Relaxed structures: amorphous Si13As8S79

A learned potential made each cell by melting and quenching, and set its density. DFT then relaxed only the atoms.

A cell of the glass (As6S62Si10), relaxed in r2SCAN-D3:
78
Lattice="13.099 0 0 0 13.099 0 0 0 13.099" pbc="T T T"
S 1.241 4.169 0.051
Si 12.296 4.815 0.067
S 12.77 12.197 0.493
S 4.581 2.995 0.614
S 8.622 2.173 0.67
S 3.873 8.147 0.7
Si 11.248 7.236 0.883
S 9.111 7.537 1.023
S 6.508 12.317 1.096
S 3.233 1.738 1.441
S 3.914 10.038 1.514
S 12.277 8.951 1.682
As 1.168 2.72 1.783
S 5.82 5.861 1.93
S 11.689 5.47 2.004
S 5.831 10.681 2.1
S 5.514 3.924 2.307
S 3.945 6.833 2.251
As 8.644 1.704 2.891
S 9.526 12.686 2.967
S 9.249 7.865 3.074
S 1.605 4.391 3.29
S 10.653 2.507 3.571
S 9.239 6.094 4.119
S 12.873 12.714 4.164
Si 10.943 0.514 4.256
As 3.866 11.466 4.709
S 1.805 3.577 5.126
S 4.865 9.474 5.114
S 7.206 11.516 5.248
S 5.634 12.871 5.169
S 6.541 4.612 5.508
S 7.679 6.257 5.515
S 11.461 10.014 5.635
S 11.736 4.649 5.753
S 13.05 3.074 5.933
S 10.562 0.309 6.34
As 12.381 12.038 6.292
S 7.73 3.06 6.429
S 6.382 10.094 6.409
S 0.941 7.248 6.459
S 2.757 11.563 6.721
S 2.354 0.481 6.858
Si 12.354 6.142 7.157
S 10.535 7.223 7.415
Si 11.132 9.265 7.579
S 8.948 3.742 7.849
S 3.424 5.011 7.862
Si 1.779 6.33 8.193
S 6.122 7.21 8.433
S 4.98 1.957 8.474
S 6.363 0.413 8.588
S 3.122 1.132 8.656
S 9.569 10.266 8.669
S 0.063 5.318 8.945
S 12.769 9.636 8.908
Si 4.326 6.376 9.215
S 2.701 7.726 9.495
S 5.483 10.561 9.612
S 8.025 3.753 9.754
Si 11.214 10.613 9.983
S 11.572 12.724 10.247
S 0.514 12.901 10.2
Si 6.763 6.707 10.403
S 8.572 5.574 10.551
As 5.81 12.607 10.574
S 5.059 5.605 11.058
S 5.324 9.366 11.254
S 7.982 12.684 11.255
S 7.169 8.464 11.567
S 10.695 9.775 11.884
S 1.159 9.859 11.937
S 10.989 3.532 12.033
S 12.019 6.641 12.071
As 1.427 12.111 12.166
S 10.514 1.803 13.047
Si 12.465 10.156 13.037
S 8.036 11.555 12.962

A cell of the glass (As6S63Si11), relaxed in r2SCAN-D3:
80
Lattice="13.2062 0 0 0 13.2062 0 0 0 13.2062" pbc="T T T"
Si 12.685 12.496 0.104
S 0.035 6.103 0.279
S 2.655 11.691 0.258
Si 1.477 4.511 0.352
S 9.264 5.417 0.432
Si 10.259 10.126 0.756
S 12.372 10.491 0.795
S 3.476 4.982 0.931
S 6.495 6.84 0.894
S 5.431 0.25 0.973
S 12.494 2.288 1.14
S 3.576 8.5 1.132
S 8.956 11.782 1.179
S 3.54 13.053 1.548
S 1.133 3.018 1.81
S 12.489 0.391 1.92
Si 3.365 6.682 2.241
S 9.829 8.904 2.458
Si 8.543 10.554 2.87
S 6.459 9.973 2.986
S 8.563 1.671 3.356
S 7.316 3.35 3.394
S 1.615 6.886 3.443
S 11.263 4.566 3.512
S 4.793 6.423 3.798
S 4.208 2.32 3.863
S 11.608 2.724 4.354
S 2.658 11.119 4.364
S 8.947 11.501 4.747
S 5.923 3.138 4.834
S 11.779 6.01 4.879
S 9.802 1.951 4.978
Si 3.036 6.476 5.011
S 6.315 9.732 5.08
S 3.236 1.365 5.353
As 4.15 12.458 5.5
S 13.161 12.841 5.499
S 8.285 9.729 5.623
S 10.158 6.469 6.031
S 2.597 4.702 6.105
Si 1.439 11.417 6.085
S 3.207 7.824 6.639
S 11.675 10.17 6.864
As 11.446 12.417 6.885
S 0.477 9.773 7.072
As 8.387 3.973 7.234
S 2.973 12.092 7.418
S 7.676 0.773 7.481
S 10.237 5.195 7.655
As 2.781 5.998 7.965
S 6.632 6.59 8.095
S 0.511 5.978 8.289
S 5.841 1.041 8.396
S 8.958 2.086 8.393
S 12.474 0.022 8.771
S 6.411 9.735 8.822
S 6.994 4.728 8.891
S 9.57 8.246 9.029
As 7.415 7.92 9.766
S 9.376 11.627 9.796
S 0.339 6.964 10.105
S 6.024 0.132 10.221
Si 11.401 12.136 10.218
As 4.804 10.251 10.328
S 3.388 8.464 10.427
Si 10.159 9.722 10.426
S 12.232 10.189 10.458
S 11.045 4.895 10.903
S 4.483 6.915 11.235
S 1.284 3.801 11.549
Si 13.058 5.385 11.479
S 6.81 1.514 11.574
S 11.26 0.133 11.987
S 9.567 8.931 12.327
S 5.935 9.884 12.259
S 1.331 12.739 12.259
S 10.156 3.988 12.58
S 7.329 5.535 12.716
S 5.362 1.954 12.913
Si 5.125 8.033 12.949

A cell of the glass (As6S62Si10), relaxed in r2SCAN-D3:
78
Lattice="13.099 0 0 0 13.099 0 0 0 13.099" pbc="T T T"
Si 8.668 1.831 0.913
S 2.135 6.673 0.971
S 8.641 12.785 1.063
S 5.103 12.285 1.152
S 6.74 2.61 1.403
S 10.381 7.687 1.405
S 1.458 8.594 1.466
S 0.298 11.998 1.505
S 4.988 8.759 1.826
S 0.562 1.998 2.055
S 9.963 4.453 2.177
Si 6.86 12.76 2.245
S 10.212 2.386 2.264
S 1.523 0.161 2.509
Si 5.046 10.741 2.606
Si 3.098 8.81 2.821
Si 2.109 5.83 2.949
S 3.273 4.055 3.037
S 9.767 8.947 2.973
S 6.678 1.551 3.197
S 0.204 5.044 3.509
S 11.279 10.202 3.522
Si 1.35 3.255 3.559
S 6.819 11.21 3.706
S 3.231 10.711 3.753
S 9.696 4.992 4.135
S 2.835 7.301 4.306
S 6.368 5.682 4.352
S 12.755 9.176 4.611
S 7.857 4.315 4.756
S 1.275 2.145 5.386
S 4.735 2.417 5.438
S 10.994 0.206 5.579
S 9.173 1.122 5.716
S 5.973 6.564 6.17
S 6.707 8.474 6.181
S 5.623 0.809 6.351
As 8.897 8.029 6.548
S 12.984 9.884 6.519
S 4.327 12.361 6.733
S 4.08 3.807 6.816
S 9.534 10.215 6.842
Si 1.955 3.485 6.906
S 1.029 5.404 6.966
S 11.848 0.966 7.265
As 8.489 0.456 7.827
S 12.309 8.526 7.939
S 7.966 2.568 8.466
Si 10.387 9.332 8.585
S 10.584 0.073 8.651
S 3.645 12.609 8.658
S 1.334 2.733 8.801
Si 0.269 4.6 8.785
S 9.072 7.672 8.846
S 6.54 10.544 8.771
S 11.277 4.275 8.925
S 4.439 7.736 9.334
As 5.929 2.143 9.394
Si 5.299 11.861 9.881
As 4.027 4.586 10.442
S 0.57 5.956 10.387
As 6.032 9.015 10.372
S 10.605 10.512 10.398
S 6.44 0.362 10.734
S 6.106 3.847 10.9
As 11.527 5.356 10.897
S 4.064 6.751 11.121
S 2.964 0.809 11.445
S 4.663 10.538 11.407
S 11.271 8.918 11.536
S 1.014 0.172 11.609
S 10.98 2.056 11.718
S 8.976 2.537 12.024
S 2.829 3.972 12.347
S 12.088 3.616 12.36
S 9.64 8.162 12.671
S 1.138 11.573 12.758
S 3.559 2.156 12.88

A cell of the glass (As6S61Si10), relaxed in r2SCAN-D3:
77
Lattice="13.0417 0 0 0 13.0417 0 0 0 13.0417" pbc="T T T"
S 12.748 3.062 0.174
S 0.947 8.454 0.153
S 8.268 9.234 0.316
S 5.955 6.491 0.486
S 4.749 9.593 0.51
As 2.237 0.258 0.717
Si 9.155 5.284 0.81
S 4.5 12.989 0.827
S 9.31 3.169 1.038
S 0.963 6.684 1.121
S 10.995 11.653 1.578
S 9.115 12.453 1.66
S 1.391 11.493 1.835
As 11.397 2.78 1.943
S 10.891 9.588 2.046
S 2.657 6.633 2.345
S 2.113 1.503 2.633
S 8.747 6.282 2.655
S 11.906 4.773 2.932
S 6.079 2.731 3.373
S 5.029 4.503 3.395
S 6.7 11.27 3.404
Si 1.328 12.773 3.524
S 8.36 12.45 3.601
S 12.029 9.299 3.665
S 7.217 9.3 3.804
Si 10.074 5.182 3.919
S 2.278 7.905 3.891
S 12.463 0.116 4.427
S 5.138 1.492 4.756
S 9.321 3.38 4.814
S 0.917 6.915 5.141
S 5.111 5.393 5.237
S 2.316 11.884 5.209
S 10.863 10.073 5.271
As 5.71 8.725 5.413
S 6.71 6.673 5.569
S 10.514 6.236 5.735
Si 0.365 12.168 6.039
S 6.57 1.139 6.151
S 12.591 3.42 6.324
Si 10.591 4.184 6.344
S 12.325 10.383 6.651
S 1.564 6.796 7.054
S 6.574 9.738 7.286
S 6.558 2.758 7.489
S 2.408 4.94 7.546
S 0.618 0.185 7.879
S 5.046 10.969 7.874
S 11.62 0.532 8.205
Si 11.928 2.647 8.182
S 4.322 5.299 8.156
S 10.04 3.645 8.337
S 1.884 9.847 8.491
S 6.647 1.916 9.334
As 3.932 9.772 9.525
S 0.273 2.939 9.794
S 11.966 8.225 9.777
S 4.252 5.973 10.116
S 4.775 1.665 10.202
Si 0.715 9.299 10.173
S 9.573 10.774 10.334
S 12.929 4.892 10.358
S 6.647 8.658 10.675
S 3.456 11.555 10.898
S 3.3 4.509 11.188
S 12.907 10.953 11.225
S 2.04 8.154 11.42
As 11.143 9.53 11.464
Si 7.905 10.211 11.482
S 4.636 3.048 11.72
As 11.315 4.103 11.745
S 6.841 12.035 11.74
S 7.44 5.449 12.536
Si 4.911 11.448 12.459
S 10.837 6.07 12.798
Si 6.365 8.443 12.789

A cell of the glass (As6S61Si10), relaxed in r2SCAN-D3:
77
Lattice="13.0417 0 0 0 13.0417 0 0 0 13.0417" pbc="T T T"
S 8.823 11.368 0.185
S 4.516 1.082 0.404
S 9.934 2.483 0.424
S 11.062 4.251 0.418
S 6.819 11.204 0.522
S 5.541 2.803 0.794
As 2.298 1.454 0.894
S 11.623 9.504 1.118
S 11.952 0.151 1.264
S 10.046 5.67 1.472
Si 9.573 9.905 1.583
S 8.3 8.22 1.831
S 10.365 1.362 2.047
Si 2.254 4.24 1.969
S 6.889 2.429 2.327
S 4.009 5.413 2.306
S 2.68 8.679 2.436
S 6.542 11.881 2.545
S 0.777 5.669 2.613
S 4.598 11.357 2.693
S 12.925 12.383 2.869
S 2.279 2.366 2.982
As 4.858 9.106 3.013
Si 11.834 10.513 2.994
Si 2.56 6.69 3.192
S 9.789 10.863 3.478
S 5.929 1.898 4.039
S 10.078 4.025 4.346
S 12.788 9.164 4.34
S 5.422 3.541 5.136
S 7.87 5.97 5.264
S 2.621 6.645 5.339
S 4.728 9.223 5.28
S 9.912 5.792 5.351
S 4.612 7.198 5.579
S 9.064 2.789 5.67
S 2.145 12.617 5.998
S 12.631 10.304 6.08
S 7.249 11.982 6.212
As 7.295 4.039 6.394
S 12.15 0.644 6.7
S 1.446 10.779 6.72
S 8.882 10.907 6.863
S 1.967 2.788 7.153
S 7.24 0.672 7.354
Si 1.134 0.842 7.408
S 8.362 9.317 8.025
S 10.929 1.226 8.267
S 10.996 3.245 8.318
S 0.463 6.459 8.373
S 5.637 0.699 8.582
S 4.178 10.624 8.698
As 8.791 5.207 8.839
S 4.504 4.018 8.981
As 2.346 3.401 9.322
S 6.993 6.523 9.376
S 1.085 0.308 9.479
S 10.306 6.635 9.847
Si 12.207 5.72 9.919
S 8.507 9.961 9.996
S 12.167 3.591 10.064
Si 1.259 7.5 10.059
S 0.908 9.614 10.054
S 2.77 1.277 10.169
S 3.368 7.507 10.214
Si 3.025 9.619 10.203
S 6.238 12.997 10.437
S 8.26 3.756 10.503
Si 5.31 11.081 10.451
S 6.731 9.533 10.926
S 4.787 4.34 11.037
Si 6.75 5.18 10.992
S 0.203 6.481 11.62
S 3.799 10.636 11.913
S 1.952 3.513 13.036
S 6.817 5.984 12.965
As 8.871 6.986 13.04

A cell of the glass (As8S64Si10), relaxed in r2SCAN-D3:
82
Lattice="13.3156 0 0 0 13.3156 0 0 0 13.3156" pbc="T T T"
S 2.391 8.085 0.201
S 4.348 8.785 0.434
S 2.849 0.554 0.588
S 10.633 5.777 1.392
S 1.361 11.287 1.426
S 7.79 3.623 1.891
S 4.674 4.355 2.042
S 0.721 3.172 2.244
S 4.521 9.824 2.169
S 10.81 2.333 2.328
Si 9.737 4.185 2.519
S 7.16 7.064 2.518
Si 6.542 5.052 2.864
S 13.239 8.294 2.945
S 1.65 4.867 3.038
S 11.72 9.607 3.411
Si 12.397 2.98 3.614
As 4.174 8.148 3.697
S 3.439 4.316 3.761
S 6.103 1.396 3.989
S 8.082 11.761 3.981
S 10.352 8.437 4.411
S 12.673 13.129 4.417
S 11.97 4.904 4.478
S 9.879 4.717 4.597
S 0.991 7.899 4.648
As 3.991 0.919 4.695
As 7.358 7.204 4.79
S 2.531 9.228 4.852
S 6.516 5.052 4.978
S 1.062 12.238 4.98
Si 6.642 12.924 5.014
S 12.608 1.715 5.316
S 5.709 8.666 5.262
S 4.685 12.127 5.293
As 9.33 11.962 5.895
S 10.56 8.919 6.425
S 4.333 2.133 6.622
S 1.47 3.905 6.748
S 7.708 13.21 6.857
S 8.869 9.966 6.95
S 0.604 11.554 6.976
S 3.618 6.717 7.181
S 2.493 2.258 7.484
Si 2.025 5.547 8.044
S 5.311 5.907 7.993
S 0.176 6.681 7.976
S 3.304 10.308 8.218
S 2.087 12.091 8.191
S 5.153 10.913 8.734
S 5.766 7.308 9.516
S 8.213 4.79 9.58
S 6.154 1.842 9.853
S 0.101 7.483 9.903
S 2.452 5.009 10.031
S 11.326 10.786 10.096
S 12.301 4.109 10.238
As 9.168 10.204 10.541
Si 0.481 5.539 10.733
Si 6.988 6.09 10.739
S 9.592 7.96 10.699
As 7.654 0.4 10.784
Si 7.287 3.334 10.847
S 5.358 10.428 10.758
S 2.746 1.533 10.932
S 0.802 1.063 11.19
S 1.661 11.061 11.512
S 8.744 2.114 11.82
S 4.87 12.118 11.828
S 6.031 4.643 11.989
S 8.042 7.469 11.985
Si 11.498 10.819 12.237
As 12.244 3.793 12.504
S 6.552 12.963 12.634
S 3.158 2.253 12.822
S 10.355 5.074 12.797
S 0.518 5.408 12.84
S 9.45 10.7 12.77
As 1.031 12.739 12.896
S 12.529 9.08 12.981
S 12.031 12.724 13.034
Si 1.206 9.843 13.216
